Relaxed structures: Fm-3m Al(100) on P4/nmm LaOCl(001)

2 cells of Al(100) on 1 of LaOCl(001), with [010] along [100]; the film is strained by +3.0% and +3.0% in the plane and −2.9% along its normal. The learned potential PET-MAD placed the film on the substrate, for up to three pairs of terminations. DFT then relaxed up to 6 Å on each side of the interface, with the rest of the substrate held and the rest of the film rigid, and the same atoms of each slab alone.

The interface (Al12Cl6La6O6), relaxed in r2SCAN+rVV10:
30
Lattice="4.0991 0 0 0 4.0991 0 0 0 44.8" pbc="T T F"
Cl 2.048 0.003 6.706
La 0.003 2.049 8.119
O 0.005 0.001 9.334
O 2.054 2.05 9.331
La 2.052 0.002 10.541
Cl 0 2.05 11.894
Cl 2.05 0 13.697
La 0 2.05 15.028
O 0 0 16.24
O 2.05 2.05 16.24
La 2.05 0 17.452
Cl 0 2.05 18.783
Cl 2.05 0 20.586
La 0 2.049 21.914
O 0 0 23.125
O 2.05 2.049 23.125
La 2.05 0 24.336
Cl 0 2.049 25.683
Al 0.034 2.049 28.951
Al 2.082 4.098 28.969
Al 2.083 2.049 30.961
Al 0.033 4.098 30.961
Al 0.033 2.049 32.941
Al 2.082 4.098 32.948
Al 2.082 2.049 35.059
Al 0.032 4.098 35.059
Al 0.034 2.048 37.02
Al 2.084 4.098 37.02
Al 2.083 2.047 39.001
Al 0.034 4.097 39.001

The strained slab of Fm-3m Al(100) alone (Al12), relaxed in r2SCAN+rVV10:
12
Lattice="4.0991 0 0 0 4.0991 0 0 0 23.04" pbc="T T F"
Al 2.101 0.024 6.402
Al 0.051 2.073 6.402
Al 0.051 0.024 8.407
Al 2.1 2.073 8.407
Al 2.1 0.024 10.391
Al 0.051 2.073 10.391
Al 0.051 0.023 12.504
Al 2.1 2.073 12.504
Al 2.102 0.023 14.465
Al 0.052 2.072 14.465
Al 0.052 0.022 16.446
Al 2.102 2.071 16.446
